Relaxed crystal structures

CsK2AgO2 (I4/mmm), relaxed in HSE06:
{"group": "I4/mmm", "cell": {"a": 5.41, "c": 9.909}, "sites": [["Cs", "2a", 0, 0, 0], ["K", "4d", 0, 0.5, 0.25], ["Ag", "2b", 0, 0, 0.5], ["O", "4e", 0, 0, 0.2976]]}

AgBaN (P42/mmc), relaxed in HSE06:
{"group": "P4_2/mmc", "cell": {"a": 4.155, "c": 7.739}, "sites": [["Ba", "2e", 0, 0, 0.25], ["Ag", "2b", 0.5, 0.5, 0], ["N", "2c", 0, 0.5, 0]]}

BaAgP (P63/mmc), relaxed in HSE06:
{"group": "P6_3/mmc", "cell": {"a": 4.509, "c": 8.916}, "sites": [["Ba", "2a", 0, 0, 0], ["Ag", "2c", "1/3", "2/3", 0.25], ["P", "2d", "1/3", "2/3", 0.75]]}

LiBa2AgP2 (P-6m2), relaxed in HSE06:
{"group": "P-6m2", "cell": {"a": 4.504, "c": 8.806}, "sites": [["Ba", "2g", 0, 0, 0.2521], ["Ag", "1c", "1/3", "2/3", 0], ["P", "1e", "2/3", "1/3", 0], ["Li", "1f", "2/3", "1/3", 0.5], ["P", "1d", "1/3", "2/3", 0.5]]}

BaAgP (P-6m2), relaxed in HSE06:
{"group": "P-6m2", "cell": {"a": 4.47, "c": 4.545}, "sites": [["Ba", "1a", 0, 0, 0], ["Ag", "1d", "1/3", "2/3", 0.5], ["P", "1f", "2/3", "1/3", 0.5]]}

LiAg(OH)2 (C2), relaxed in HSE06:
{"group": "C2", "cell": {"a": 4.546, "b": 4.682, "c": 6.332, "beta": 102.52}, "sites": [["Li", "2a", 0, 0, 0], ["Ag", "2b", 0, 0.2185, 0.5], ["O", "4c", 0.7755, 0.2158, 0.1748], ["H", "4c", 0.6134, 0.0846, 0.1785]]}

NaAg(OH)2 (C2/m), relaxed in HSE06:
{"group": "C2/m", "cell": {"a": 5.323, "b": 3.801, "c": 7.213, "beta": 110.28}, "sites": [["Na", "2a", 0, 0, 0], ["Ag", "2c", 0, 0, 0.5], ["O", "4i", 0.7414, 0, 0.2046], ["H", "4i", 0.5718, 0, 0.2246]]}

LiAg(OH)2 (C2/m), relaxed in HSE06:
{"group": "C2/m", "cell": {"a": 4.856, "b": 3.528, "c": 6.893, "beta": 108.53}, "sites": [["Li", "2a", 0, 0, 0], ["Ag", "2c", 0, 0, 0.5], ["O", "4i", 0.2433, 0, 0.8142], ["H", "4i", 0.4377, 0, 0.8062]]}

KAg(OH)2 (C2/m), relaxed in HSE06:
{"group": "C2/m", "cell": {"a": 6.01, "b": 4.401, "c": 7.386, "beta": 110.8}, "sites": [["K", "2a", 0, 0, 0], ["Ag", "2c", 0, 0, 0.5], ["O", "4i", 0.2637, 0, 0.773], ["H", "4i", 0.4041, 0, 0.7394]]}
